Relaxed structures from a DFT study of Zr at the Σ5 (210)[001] symmetric tilt grain boundary in bcc Mo

They can include metastable forms and reference structures, such as a clean host or a free molecule. Learned potentials proposed many of the starting structures, and made any amorphous part.

A periodic cell (Mo145Zr), relaxed in r2SCAN with the first 21 atoms held:
146
Lattice="12.6031 0 0 0 7.0453 0 0 0 26.1918" pbc="T T T"
Mo 9.452 1.679 0
Mo 4.401 1.765 0.131
Mo 6.965 1.769 0.29
Mo 2.405 4.184 1.033
Mo 5.536 4.225 1.046
Mo 8.645 4.182 1.039
Mo 11.814 4.15 1.012
Mo 0.781 6.439 1.406
Mo 10.29 6.401 1.434
Mo 7.126 6.347 1.508
Mo 3.927 6.376 1.476
Mo 11.779 6.347 24.684
Mo 2.375 6.376 24.716
Mo 5.52 6.439 24.786
Mo 8.614 6.401 24.758
Mo 0.765 4.225 25.146
Mo 3.897 4.184 25.158
Mo 7.091 4.15 25.18
Mo 10.26 4.182 25.152
Mo 11.94 1.769 25.902
Mo 1.901 1.765 26.061
Mo 11.82 1.417 2.274
Mo 2.43 1.405 2.367
Mo 8.664 1.389 2.448
Mo 5.533 1.383 2.478
Mo 0.814 3.522 3.025
Mo 10.242 3.523 3.039
Mo 3.978 3.53 3.066
Mo 7.096 3.524 3.087
Mo 2.381 5.658 3.693
Mo 5.531 5.653 3.739
Mo 8.683 5.651 3.719
Mo 11.837 5.661 3.658
Mo 0.803 0.687 4.399
Mo 3.95 0.691 4.449
Mo 10.266 0.686 4.422
Mo 7.106 0.691 4.462
Mo 2.378 2.823 5.133
Mo 11.832 2.822 5.106
Mo 5.53 2.832 5.188
Mo 8.68 2.826 5.163
Mo 0.805 4.926 5.809
Mo 3.954 4.933 5.841
Mo 10.257 4.926 5.818
Mo 7.106 4.94 5.856
Mo 2.378 7.032 6.523
Mo 11.832 7.033 6.499
Mo 5.528 7.041 6.578
Mo 8.682 7.039 6.555
Mo 0.802 2.091 7.224
Mo 10.258 2.097 7.25
Mo 3.947 2.101 7.271
Mo 7.103 2.109 7.273
Mo 2.375 4.2 7.913
Mo 8.682 4.21 7.944
Mo 11.834 4.199 7.886
Mo 5.529 4.212 7.975
Mo 0.801 6.338 8.633
Mo 10.242 6.345 8.634
Mo 3.967 6.347 8.66
Mo 7.103 6.354 8.681
Mo 2.397 1.38 9.35
Mo 11.805 1.384 9.329
Mo 5.538 1.374 9.424
Mo 8.663 1.382 9.388
Mo 0.789 3.463 10.018
Mo 3.942 3.51 10.045
Mo 10.263 3.511 10.019
Mo 7.107 3.524 10.05
Mo 2.393 5.589 10.618
Mo 11.798 5.599 10.582
Mo 8.714 5.638 10.715
Mo 5.527 5.622 10.813
Mo 10.191 0.691 11.617
Mo 7.077 0.624 11.688
Mo 4.001 0.657 11.655
Zr 0.799 0.601 11.777
Mo 2.396 2.879 12.082
Mo 5.522 2.91 12.084
Mo 8.682 2.905 12.066
Mo 11.771 2.855 12.074
Mo 0.681 5.072 12.804
Mo 10.728 5.378 12.968
Mo 3.17 5.405 13.083
Mo 8.233 5.331 13.237
Mo 5.655 5.304 13.375
Mo 0.791 2.856 14.13
Mo 3.976 2.889 14.149
Mo 7.074 2.855 14.147
Mo 10.185 2.907 14.14
Mo 2.369 0.687 14.611
Mo 5.503 0.716 14.6
Mo 8.673 0.695 14.569
Mo 11.792 0.654 14.579
Mo 0.791 5.656 15.365
Mo 10.179 5.66 15.484
Mo 3.948 5.67 15.552
Mo 7.076 5.676 15.586
Mo 11.792 3.546 16.137
Mo 2.366 3.547 16.151
Mo 5.512 3.537 16.194
Mo 8.63 3.532 16.176
Mo 0.771 1.397 16.79
Mo 3.922 1.408 16.833
Mo 7.074 1.409 16.847
Mo 10.227 1.403 16.807
Mo 2.341 6.369 17.535
Mo 11.804 6.367 17.515
Mo 5.499 6.365 17.571
Mo 8.655 6.365 17.552
Mo 0.774 4.234 18.209
Mo 10.226 4.23 18.245
Mo 3.925 4.229 18.275
Mo 7.075 4.224 18.302
Mo 2.348 2.126 18.931
Mo 8.647 2.116 18.95
Mo 11.797 2.124 18.919
Mo 5.498 2.117 18.966
Mo 0.773 0.011 19.616
Mo 10.222 0.011 19.637
Mo 3.922 0.013 19.666
Mo 7.073 0.011 19.69
Mo 11.8 4.952 20.337
Mo 5.499 4.945 20.388
Mo 8.649 4.946 20.373
Mo 2.348 4.953 20.354
Mo 0.769 2.846 21.001
Mo 10.22 2.842 21.026
Mo 3.92 2.841 21.059
Mo 7.07 2.839 21.087
Mo 2.351 0.704 21.749
Mo 11.797 0.702 21.73
Mo 5.498 0.701 21.794
Mo 8.637 0.699 21.774
Mo 0.772 5.662 22.453
Mo 3.923 5.669 22.498
Mo 7.07 5.672 22.533
Mo 10.222 5.662 22.473
Mo 2.328 3.539 23.125
Mo 11.812 3.533 23.105
Mo 5.49 3.53 23.167
Mo 8.664 3.532 23.151
Mo 0.767 1.39 23.712
Mo 10.242 1.399 23.741
Mo 3.869 1.41 23.824
Mo 7.082 1.423 23.917

A periodic cell (Mo145Zr), relaxed in r2SCAN with the first 21 atoms held:
146
Lattice="12.6031 0 0 0 7.0453 0 0 0 26.1918" pbc="T T T"
Mo 9.452 1.679 0
Mo 4.401 1.765 0.131
Mo 6.965 1.769 0.29
Mo 2.405 4.184 1.033
Mo 5.536 4.225 1.046
Mo 8.645 4.182 1.039
Mo 11.814 4.15 1.012
Mo 0.781 6.439 1.406
Mo 10.29 6.401 1.434
Mo 7.126 6.347 1.508
Mo 3.927 6.376 1.476
Mo 11.779 6.347 24.684
Mo 2.375 6.376 24.716
Mo 5.52 6.439 24.786
Mo 8.614 6.401 24.758
Mo 0.765 4.225 25.146
Mo 3.897 4.184 25.158
Mo 7.091 4.15 25.18
Mo 10.26 4.182 25.152
Mo 11.94 1.769 25.902
Mo 1.901 1.765 26.061
Mo 11.821 1.417 2.273
Mo 2.427 1.405 2.366
Mo 8.663 1.39 2.449
Mo 5.529 1.383 2.478
Mo 0.813 3.524 3.026
Mo 10.242 3.521 3.038
Mo 3.975 3.534 3.07
Mo 7.093 3.523 3.085
Mo 8.68 5.648 3.715
Mo 2.379 5.663 3.697
Mo 5.527 5.653 3.74
Mo 11.834 5.661 3.657
Mo 0.8 0.69 4.404
Mo 3.946 0.694 4.446
Mo 10.264 0.682 4.419
Mo 7.102 0.692 4.465
Mo 2.376 2.829 5.135
Mo 11.828 2.82 5.105
Mo 5.522 2.833 5.189
Mo 8.677 2.823 5.163
Mo 0.802 4.927 5.809
Mo 3.948 4.941 5.846
Mo 10.254 4.926 5.818
Mo 7.099 4.935 5.854
Mo 2.373 7.041 6.536
Mo 8.677 7.031 6.542
Mo 11.83 7.032 6.498
Mo 5.52 7.042 6.58
Mo 0.795 2.097 7.239
Mo 10.251 2.09 7.234
Mo 3.944 2.11 7.265
Mo 7.099 2.103 7.281
Mo 2.372 4.212 7.928
Mo 8.678 4.2 7.93
Mo 11.825 4.198 7.883
Mo 5.523 4.212 7.978
Mo 0.807 6.345 8.625
Mo 10.247 6.338 8.642
Mo 7.08 6.35 8.669
Mo 3.947 6.354 8.674
Mo 11.843 1.383 9.329
Mo 2.382 1.382 9.375
Mo 5.506 1.374 9.43
Mo 8.648 1.38 9.362
Mo 0.779 3.511 10.009
Mo 3.932 3.523 10.043
Mo 10.254 3.46 10.025
Mo 7.098 3.515 10.054
Mo 8.655 5.586 10.638
Mo 11.852 5.599 10.575
Mo 2.334 5.641 10.695
Mo 5.51 5.622 10.822
Mo 0.845 0.7 11.606
Mo 3.965 0.63 11.681
Mo 7.038 0.649 11.666
Zr 10.241 0.589 11.796
Mo 11.872 2.85 12.069
Mo 2.35 2.911 12.058
Mo 5.508 2.915 12.085
Mo 8.643 2.871 12.087
Mo 10.409 5.048 12.822
Mo 0.367 5.39 12.936
Mo 7.919 5.377 13.109
Mo 2.854 5.349 13.209
Mo 5.421 5.305 13.387
Mo 10.208 2.842 14.141
Mo 0.831 2.919 14.13
Mo 3.95 2.864 14.143
Mo 7.043 2.88 14.155
Mo 2.338 0.701 14.557
Mo 5.503 0.718 14.605
Mo 8.638 0.694 14.629
Mo 11.83 0.654 14.576
Mo 10.204 5.664 15.373
Mo 0.835 5.664 15.466
Mo 3.939 5.68 15.579
Mo 7.067 5.674 15.562
Mo 11.81 3.554 16.131
Mo 2.376 3.539 16.166
Mo 5.497 3.54 16.196
Mo 8.636 3.546 16.164
Mo 0.772 1.41 16.793
Mo 3.93 1.414 16.84
Mo 7.082 1.409 16.845
Mo 10.229 1.399 16.803
Mo 2.348 6.372 17.539
Mo 8.665 6.367 17.546
Mo 11.803 6.371 17.513
Mo 5.508 6.368 17.573
Mo 0.777 4.234 18.233
Mo 10.231 4.237 18.218
Mo 3.933 4.23 18.29
Mo 7.084 4.23 18.289
Mo 2.352 2.123 18.937
Mo 8.652 2.124 18.944
Mo 11.801 2.129 18.916
Mo 5.505 2.119 18.969
Mo 0.773 0.016 19.623
Mo 10.223 0.012 19.628
Mo 3.93 0.015 19.673
Mo 7.082 0.015 19.685
Mo 11.8 4.956 20.335
Mo 5.506 4.948 20.389
Mo 8.654 4.95 20.368
Mo 2.351 4.954 20.358
Mo 0.771 2.846 21.006
Mo 10.223 2.846 21.019
Mo 3.925 2.844 21.063
Mo 7.076 2.842 21.084
Mo 11.798 0.706 21.729
Mo 2.356 0.705 21.755
Mo 5.503 0.702 21.794
Mo 8.642 0.702 21.769
Mo 0.773 5.662 22.455
Mo 3.928 5.669 22.503
Mo 7.075 5.677 22.53
Mo 10.223 5.666 22.47
Mo 2.329 3.539 23.128
Mo 8.666 3.536 23.147
Mo 11.813 3.535 23.104
Mo 5.494 3.531 23.167
Mo 0.767 1.391 23.712
Mo 10.241 1.401 23.741
Mo 3.872 1.411 23.825
Mo 7.086 1.426 23.918

A periodic cell (Mo145Zr), relaxed in r2SCAN with the first 21 atoms held:
146
Lattice="12.6031 0 0 0 7.0453 0 0 0 26.1918" pbc="T T T"
Mo 9.452 1.679 0
Mo 4.401 1.765 0.131
Mo 6.965 1.769 0.29
Mo 2.405 4.184 1.033
Mo 5.536 4.225 1.046
Mo 8.645 4.182 1.039
Mo 11.814 4.15 1.012
Mo 0.781 6.439 1.406
Mo 10.29 6.401 1.434
Mo 7.126 6.347 1.508
Mo 3.927 6.376 1.476
Mo 11.779 6.347 24.684
Mo 2.375 6.376 24.716
Mo 5.52 6.439 24.786
Mo 8.614 6.401 24.758
Mo 0.765 4.225 25.146
Mo 3.897 4.184 25.158
Mo 7.091 4.15 25.18
Mo 10.26 4.182 25.152
Mo 11.94 1.769 25.902
Mo 1.901 1.765 26.061
Mo 11.822 1.419 2.272
Mo 2.431 1.407 2.363
Mo 5.534 1.386 2.481
Mo 8.666 1.393 2.45
Mo 0.815 3.526 3.026
Mo 10.245 3.525 3.04
Mo 3.98 3.534 3.066
Mo 7.099 3.528 3.089
Mo 2.384 5.664 3.692
Mo 5.535 5.655 3.738
Mo 8.686 5.654 3.72
Mo 11.839 5.667 3.658
Mo 0.805 0.693 4.397
Mo 3.953 0.696 4.447
Mo 10.268 0.69 4.424
Mo 7.109 0.694 4.465
Mo 2.382 2.831 5.127
Mo 11.834 2.83 5.102
Mo 5.534 2.834 5.193
Mo 8.683 2.829 5.171
Mo 0.808 4.937 5.805
Mo 3.961 4.939 5.84
Mo 10.259 4.931 5.82
Mo 7.111 4.941 5.861
Mo 2.385 0.001 6.523
Mo 11.833 7.044 6.501
Mo 5.536 7.041 6.574
Mo 8.687 7.04 6.556
Mo 0.807 2.105 7.221
Mo 3.96 2.108 7.27
Mo 7.109 2.112 7.276
Mo 10.257 2.102 7.252
Mo 2.385 4.213 7.91
Mo 11.837 4.212 7.891
Mo 5.539 4.218 7.973
Mo 8.684 4.218 7.952
Mo 10.26 6.347 8.64
Mo 0.807 6.355 8.618
Mo 3.963 6.353 8.658
Mo 7.111 6.355 8.699
Mo 11.843 1.387 9.343
Mo 2.371 1.388 9.359
Mo 5.516 1.39 9.399
Mo 8.701 1.391 9.376
Mo 0.797 3.52 9.995
Mo 3.931 3.519 10.04
Mo 10.287 3.515 10.02
Mo 7.114 3.511 10.074
Mo 2.357 5.65 10.628
Mo 11.85 5.655 10.611
Mo 8.787 5.598 10.729
Mo 5.445 5.583 10.785
Mo 0.824 0.71 11.59
Mo 3.963 0.658 11.642
Mo 10.258 0.668 11.611
Zr 7.093 0.572 11.814
Mo 11.854 2.828 12.05
Mo 2.34 2.868 12.057
Mo 5.476 2.933 12.101
Mo 8.754 2.891 12.079
Mo 0.711 5.283 12.794
Mo 10.787 5.296 13.006
Mo 3.192 5.38 13.082
Mo 8.297 5.194 13.281
Mo 5.671 5.246 13.379
Mo 0.787 2.908 14.115
Mo 3.947 2.875 14.149
Mo 10.215 2.861 14.148
Mo 7.068 2.813 14.161
Mo 2.305 0.641 14.529
Mo 11.838 0.615 14.511
Mo 5.447 0.715 14.641
Mo 8.703 0.695 14.63
Mo 0.774 5.627 15.371
Mo 10.183 5.646 15.49
Mo 3.933 5.658 15.55
Mo 7.067 5.689 15.575
Mo 2.355 3.527 16.147
Mo 11.789 3.525 16.138
Mo 5.508 3.534 16.196
Mo 8.624 3.528 16.183
Mo 0.765 1.383 16.766
Mo 3.919 1.399 16.828
Mo 10.216 1.389 16.807
Mo 7.068 1.404 16.859
Mo 2.335 6.361 17.525
Mo 11.8 6.357 17.509
Mo 5.495 6.357 17.571
Mo 8.646 6.355 17.559
Mo 0.769 4.222 18.214
Mo 10.22 4.219 18.244
Mo 3.92 4.221 18.273
Mo 7.069 4.22 18.301
Mo 2.342 2.118 18.927
Mo 11.795 2.115 18.918
Mo 5.492 2.111 18.966
Mo 8.643 2.11 18.955
Mo 0.769 0.005 19.611
Mo 10.218 0.004 19.638
Mo 3.917 0.007 19.662
Mo 7.067 0.005 19.692
Mo 11.797 4.945 20.335
Mo 2.344 4.947 20.351
Mo 5.495 4.94 20.388
Mo 8.646 4.94 20.375
Mo 0.767 2.838 20.999
Mo 10.219 2.836 21.027
Mo 3.915 2.836 21.058
Mo 7.066 2.834 21.089
Mo 2.348 0.7 21.747
Mo 11.796 0.697 21.73
Mo 5.494 0.697 21.793
Mo 8.634 0.695 21.775
Mo 0.77 5.657 22.45
Mo 3.919 5.666 22.496
Mo 7.067 5.67 22.534
Mo 10.219 5.659 22.473
Mo 2.326 3.537 23.125
Mo 11.81 3.53 23.104
Mo 5.488 3.527 23.168
Mo 8.662 3.529 23.152
Mo 0.765 1.387 23.71
Mo 10.239 1.397 23.742
Mo 3.868 1.408 23.823
Mo 7.079 1.422 23.92

A periodic cell (Mo145Zr), relaxed in r2SCAN with the first 21 atoms held:
146
Lattice="12.6031 0 0 0 7.0453 0 0 0 26.1918" pbc="T T T"
Mo 9.452 1.679 0
Mo 4.401 1.765 0.131
Mo 6.965 1.769 0.29
Mo 2.405 4.184 1.033
Mo 5.536 4.225 1.046
Mo 8.645 4.182 1.039
Mo 11.814 4.15 1.012
Mo 0.781 6.439 1.406
Mo 10.29 6.401 1.434
Mo 7.126 6.347 1.508
Mo 3.927 6.376 1.476
Mo 11.779 6.347 24.684
Mo 2.375 6.376 24.716
Mo 5.52 6.439 24.786
Mo 8.614 6.401 24.758
Mo 0.765 4.225 25.146
Mo 3.897 4.184 25.158
Mo 7.091 4.15 25.18
Mo 10.26 4.182 25.152
Mo 11.94 1.769 25.902
Mo 1.901 1.765 26.061
Mo 11.818 1.418 2.27
Mo 2.425 1.409 2.369
Mo 8.661 1.392 2.446
Mo 5.527 1.387 2.481
Mo 0.811 3.528 3.028
Mo 10.241 3.526 3.038
Mo 3.972 3.537 3.071
Mo 7.091 3.526 3.084
Mo 2.375 5.665 3.699
Mo 5.523 5.656 3.739
Mo 8.679 5.655 3.712
Mo 11.833 5.667 3.658
Mo 0.8 0.696 4.406
Mo 3.942 0.698 4.449
Mo 10.262 0.689 4.415
Mo 7.098 0.696 4.462
Mo 2.372 2.831 5.144
Mo 11.827 2.829 5.101
Mo 5.517 2.836 5.193
Mo 8.673 2.832 5.154
Mo 0.8 4.933 5.812
Mo 3.942 4.942 5.85
Mo 10.25 4.937 5.813
Mo 7.092 4.94 5.852
Mo 8.669 0 6.538
Mo 2.368 7.042 6.538
Mo 11.829 7.044 6.502
Mo 5.51 7.044 6.574
Mo 0.797 2.104 7.243
Mo 10.247 2.104 7.228
Mo 3.938 2.115 7.268
Mo 7.087 2.109 7.277
Mo 2.369 4.218 7.939
Mo 8.668 4.215 7.923
Mo 11.823 4.21 7.89
Mo 5.511 4.221 7.974
Mo 0.791 6.348 8.633
Mo 10.242 6.356 8.624
Mo 3.937 6.356 8.694
Mo 7.084 6.356 8.665
Mo 11.807 1.387 9.344
Mo 2.344 1.388 9.366
Mo 5.527 1.394 9.401
Mo 8.674 1.39 9.368
Mo 0.756 3.516 10.014
Mo 7.11 3.522 10.046
Mo 10.244 3.521 10
Mo 3.927 3.512 10.068
Mo 8.689 5.653 10.637
Mo 11.8 5.654 10.607
Mo 2.26 5.598 10.723
Mo 5.601 5.587 10.785
Mo 0.783 0.675 11.605
Mo 7.077 0.659 11.649
Mo 10.22 0.709 11.599
Zr 3.949 0.574 11.81
Mo 11.786 2.834 12.051
Mo 2.282 2.892 12.072
Mo 5.557 2.94 12.104
Mo 8.697 2.862 12.062
Mo 10.332 5.282 12.8
Mo 0.255 5.315 12.997
Mo 7.849 5.368 13.088
Mo 2.741 5.197 13.274
Mo 5.367 5.252 13.382
Mo 0.809 2.871 14.141
Mo 10.236 2.908 14.119
Mo 3.958 2.818 14.158
Mo 7.077 2.872 14.153
Mo 8.716 0.643 14.536
Mo 11.784 0.617 14.511
Mo 2.315 0.7 14.621
Mo 5.573 0.717 14.645
Mo 10.24 5.628 15.376
Mo 0.834 5.652 15.485
Mo 3.953 5.692 15.57
Mo 7.087 5.658 15.554
Mo 11.826 3.527 16.136
Mo 2.388 3.533 16.175
Mo 5.506 3.537 16.198
Mo 8.657 3.525 16.156
Mo 0.792 1.395 16.798
Mo 7.095 1.398 16.835
Mo 10.243 1.383 16.773
Mo 3.944 1.408 16.853
Mo 2.364 6.359 17.549
Mo 8.676 6.359 17.534
Mo 11.813 6.359 17.509
Mo 5.52 6.359 17.571
Mo 0.789 4.222 18.236
Mo 10.241 4.223 18.221
Mo 3.945 4.224 18.29
Mo 7.095 4.221 18.283
Mo 2.363 2.114 18.943
Mo 8.663 2.115 18.939
Mo 11.809 2.117 18.915
Mo 5.518 2.113 18.968
Mo 0.781 0.007 19.627
Mo 10.232 0.005 19.62
Mo 3.942 0.007 19.675
Mo 7.093 0.007 19.68
Mo 11.807 4.947 20.335
Mo 2.36 4.947 20.361
Mo 5.516 4.941 20.388
Mo 8.662 4.942 20.364
Mo 0.777 2.839 21.009
Mo 10.229 2.838 21.015
Mo 3.934 2.837 21.066
Mo 7.084 2.835 21.08
Mo 11.803 0.699 21.729
Mo 2.361 0.698 21.755
Mo 5.511 0.698 21.794
Mo 8.649 0.698 21.766
Mo 0.779 5.657 22.456
Mo 3.934 5.665 22.503
Mo 7.081 5.672 22.527
Mo 10.228 5.659 22.465
Mo 2.333 3.534 23.13
Mo 8.67 3.532 23.146
Mo 11.816 3.53 23.104
Mo 5.498 3.528 23.167
Mo 0.771 1.387 23.713
Mo 10.244 1.397 23.739
Mo 3.876 1.407 23.827
Mo 7.089 1.423 23.915

A periodic cell (Mo145Zr), relaxed in r2SCAN with the first 21 atoms held:
146
Lattice="12.6031 0 0 0 7.0453 0 0 0 26.1918" pbc="T T T"
Mo 9.452 1.679 0
Mo 4.401 1.765 0.131
Mo 6.965 1.769 0.29
Mo 2.405 4.184 1.033
Mo 5.536 4.225 1.046
Mo 8.645 4.182 1.039
Mo 11.814 4.15 1.012
Mo 0.781 6.439 1.406
Mo 10.29 6.401 1.434
Mo 7.126 6.347 1.508
Mo 3.927 6.376 1.476
Mo 11.779 6.347 24.684
Mo 2.375 6.376 24.716
Mo 5.52 6.439 24.786
Mo 8.614 6.401 24.758
Mo 0.765 4.225 25.146
Mo 3.897 4.184 25.158
Mo 7.091 4.15 25.18
Mo 10.26 4.182 25.152
Mo 11.94 1.769 25.902
Mo 1.901 1.765 26.061
Mo 11.815 1.421 2.278
Mo 2.424 1.41 2.367
Mo 5.53 1.388 2.48
Mo 8.662 1.394 2.451
Mo 0.809 3.528 3.023
Mo 10.24 3.527 3.041
Mo 3.973 3.536 3.061
Mo 7.094 3.527 3.083
Mo 2.372 5.666 3.689
Mo 5.528 5.657 3.739
Mo 8.681 5.657 3.724
Mo 11.827 5.67 3.671
Mo 0.792 0.696 4.397
Mo 3.941 0.696 4.434
Mo 10.259 0.693 4.425
Mo 7.104 0.695 4.46
Mo 2.367 2.837 5.126
Mo 11.82 2.833 5.115
Mo 5.524 2.837 5.183
Mo 8.675 2.837 5.175
Mo 0.79 4.938 5.807
Mo 3.946 4.943 5.832
Mo 10.249 4.938 5.82
Mo 7.101 4.942 5.851
Mo 2.362 0.007 6.519
Mo 11.811 0.006 6.521
Mo 5.528 0.006 6.571
Mo 8.678 0.002 6.565
Mo 0.785 2.11 7.228
Mo 3.941 2.11 7.249
Mo 10.244 2.117 7.24
Mo 7.097 2.116 7.26
Mo 2.362 4.22 7.898
Mo 11.821 4.224 7.91
Mo 5.513 4.223 7.952
Mo 8.669 4.228 7.983
Mo 0.79 6.354 8.625
Mo 3.934 6.356 8.646
Mo 10.253 6.365 8.643
Mo 7.078 6.366 8.664
Mo 2.358 1.403 9.35
Mo 5.513 1.404 9.391
Mo 8.665 1.381 9.407
Mo 11.812 1.408 9.356
Mo 0.801 3.527 10.002
Mo 3.906 3.521 10.022
Mo 7.052 3.49 10.034
Mo 10.271 3.497 10.018
Mo 2.358 5.663 10.608
Mo 5.451 5.66 10.713
Mo 11.843 5.67 10.663
Zr 8.651 5.648 10.911
Mo 0.794 0.704 11.584
Mo 3.933 0.683 11.619
Mo 7.026 0.725 11.704
Mo 10.291 0.73 11.671
Mo 2.352 2.843 12.057
Mo 8.676 2.835 12.082
Mo 5.463 2.865 12.066
Mo 11.858 2.85 12.053
Mo 0.972 5.307 12.839
Mo 3.556 5.315 12.946
Mo 11.098 5.277 13.14
Mo 6.048 5.279 13.208
Mo 8.596 5.145 13.559
Mo 0.777 2.906 14.12
Mo 3.959 2.895 14.138
Mo 7.099 2.803 14.162
Mo 10.219 2.807 14.16
Mo 2.351 0.609 14.515
Mo 11.856 0.649 14.54
Mo 5.474 0.672 14.574
Mo 8.67 0.694 14.59
Mo 0.768 5.633 15.396
Mo 3.99 5.643 15.466
Mo 7.078 5.661 15.596
Mo 10.236 5.656 15.57
Mo 2.366 3.524 16.139
Mo 5.527 3.509 16.179
Mo 8.653 3.502 16.212
Mo 11.799 3.517 16.152
Mo 0.788 1.383 16.77
Mo 3.933 1.386 16.804
Mo 10.236 1.387 16.831
Mo 7.083 1.39 16.85
Mo 2.362 6.354 17.512
Mo 11.826 6.355 17.527
Mo 5.5 6.35 17.559
Mo 8.66 6.35 17.571
Mo 0.788 4.217 18.217
Mo 3.935 4.216 18.251
Mo 7.081 4.209 18.304
Mo 10.236 4.211 18.272
Mo 2.359 2.112 18.921
Mo 11.811 2.108 18.927
Mo 5.503 2.105 18.956
Mo 8.653 2.1 18.969
Mo 0.789 0.002 19.614
Mo 3.931 0.002 19.649
Mo 7.072 -0.001 19.692
Mo 10.232 7.044 19.656
Mo 2.359 4.943 20.347
Mo 11.812 4.941 20.344
Mo 5.503 4.934 20.384
Mo 8.654 4.936 20.38
Mo 0.781 2.837 21.001
Mo 3.925 2.833 21.049
Mo 10.228 2.832 21.038
Mo 7.072 2.829 21.09
Mo 2.359 0.698 21.745
Mo 11.805 0.694 21.735
Mo 5.501 0.694 21.79
Mo 8.64 0.689 21.78
Mo 0.78 5.656 22.452
Mo 3.927 5.665 22.49
Mo 7.071 5.667 22.534
Mo 10.227 5.654 22.48
Mo 2.332 3.537 23.123
Mo 11.818 3.526 23.109
Mo 5.491 3.526 23.166
Mo 8.666 3.525 23.155
Mo 0.773 1.386 23.713
Mo 10.245 1.394 23.745
Mo 3.872 1.406 23.822
Mo 7.081 1.42 23.92

A periodic cell (Mo145Zr), relaxed in r2SCAN with the first 21 atoms held:
146
Lattice="12.6031 0 0 0 7.0453 0 0 0 26.1918" pbc="T T T"
Mo 9.452 1.679 0
Mo 4.401 1.765 0.131
Mo 6.965 1.769 0.29
Mo 2.405 4.184 1.033
Mo 5.536 4.225 1.046
Mo 8.645 4.182 1.039
Mo 11.814 4.15 1.012
Mo 0.781 6.439 1.406
Mo 10.29 6.401 1.434
Mo 7.126 6.347 1.508
Mo 3.927 6.376 1.476
Mo 11.779 6.347 24.684
Mo 2.375 6.376 24.716
Mo 5.52 6.439 24.786
Mo 8.614 6.401 24.758
Mo 0.765 4.225 25.146
Mo 3.897 4.184 25.158
Mo 7.091 4.15 25.18
Mo 10.26 4.182 25.152
Mo 11.94 1.769 25.902
Mo 1.901 1.765 26.061
Mo 11.82 1.421 2.278
Mo 2.43 1.408 2.368
Mo 8.663 1.393 2.45
Mo 5.533 1.387 2.481
Mo 0.814 3.527 3.023
Mo 10.244 3.526 3.036
Mo 3.978 3.533 3.064
Mo 7.096 3.526 3.084
Mo 2.382 5.666 3.701
Mo 5.532 5.656 3.739
Mo 8.684 5.655 3.724
Mo 11.838 5.667 3.659
Mo 0.804 0.694 4.396
Mo 3.95 0.696 4.443
Mo 10.268 0.69 4.415
Mo 7.106 0.694 4.461
Mo 2.38 2.832 5.136
Mo 11.832 2.834 5.106
Mo 5.529 2.84 5.191
Mo 8.68 2.831 5.166
Mo 0.807 4.936 5.807
Mo 3.955 4.941 5.837
Mo 10.258 4.934 5.816
Mo 7.107 4.941 5.85
Mo 2.385 0.004 6.54
Mo 11.834 0.004 6.502
Mo 5.527 0.004 6.574
Mo 8.678 0.001 6.56
Mo 0.805 2.107 7.227
Mo 10.256 2.106 7.239
Mo 3.952 2.115 7.25
Mo 7.104 2.115 7.261
Mo 2.375 4.221 7.921
Mo 8.688 4.221 7.941
Mo 11.834 4.217 7.889
Mo 5.531 4.228 7.992
Mo 0.797 6.352 8.625
Mo 10.262 6.351 8.636
Mo 3.943 6.364 8.653
Mo 7.12 6.364 8.664
Mo 11.829 1.4 9.342
Mo 2.376 1.405 9.366
Mo 5.527 1.379 9.413
Mo 8.679 1.402 9.381
Mo 0.776 3.523 10.002
Mo 3.915 3.494 10.026
Mo 7.136 3.49 10.036
Mo 10.278 3.518 10.014
Mo 11.829 5.662 10.605
Mo 2.34 5.664 10.669
Mo 8.735 5.659 10.704
Zr 5.535 5.646 10.917
Mo 0.79 0.699 11.586
Mo 10.256 0.682 11.607
Mo 3.894 0.728 11.681
Mo 7.156 0.724 11.703
Mo 5.509 2.834 12.084
Mo 11.827 2.835 12.055
Mo 2.322 2.856 12.055
Mo 8.719 2.853 12.063
Mo 0.576 5.307 12.847
Mo 10.593 5.299 12.93
Mo 3.053 5.286 13.152
Mo 8.099 5.262 13.194
Mo 5.558 5.148 13.564
Mo 0.794 2.907 14.121
Mo 10.213 2.885 14.135
Mo 3.95 2.811 14.161
Mo 7.069 2.799 14.165
Mo 11.815 0.604 14.51
Mo 2.313 0.654 14.545
Mo 5.493 0.697 14.599
Mo 8.691 0.664 14.568
Mo 0.803 5.635 15.404
Mo 10.175 5.639 15.45
Mo 3.928 5.658 15.579
Mo 7.082 5.66 15.593
Mo 11.797 3.524 16.134
Mo 2.364 3.517 16.156
Mo 5.504 3.502 16.218
Mo 8.631 3.508 16.174
Mo 0.768 1.385 16.771
Mo 3.923 1.389 16.84
Mo 10.224 1.383 16.794
Mo 7.073 1.388 16.851
Mo 2.335 6.355 17.534
Mo 11.8 6.353 17.504
Mo 5.499 6.349 17.578
Mo 8.659 6.349 17.552
Mo 0.771 4.217 18.22
Mo 10.225 4.216 18.236
Mo 3.924 4.212 18.286
Mo 7.076 4.208 18.302
Mo 2.345 2.11 18.932
Mo 8.648 2.104 18.95
Mo 11.796 2.11 18.914
Mo 5.498 2.1 18.977
Mo 0.769 0.002 19.614
Mo 10.221 0 19.631
Mo 3.92 0 19.673
Mo 7.075 7.044 19.692
Mo 11.798 4.942 20.334
Mo 2.346 4.942 20.356
Mo 5.5 4.934 20.39
Mo 8.65 4.935 20.373
Mo 0.767 2.835 21.002
Mo 10.221 2.833 21.022
Mo 3.918 2.831 21.064
Mo 7.071 2.829 21.09
Mo 11.796 0.696 21.729
Mo 2.35 0.696 21.751
Mo 5.498 0.692 21.796
Mo 8.638 0.692 21.773
Mo 0.771 5.655 22.452
Mo 3.922 5.662 22.501
Mo 7.071 5.667 22.534
Mo 10.222 5.657 22.47
Mo 2.326 3.533 23.128
Mo 11.812 3.529 23.104
Mo 5.491 3.523 23.169
Mo 8.665 3.527 23.152
Mo 0.766 1.385 23.713
Mo 10.241 1.395 23.741
Mo 3.869 1.405 23.826
Mo 7.083 1.421 23.919
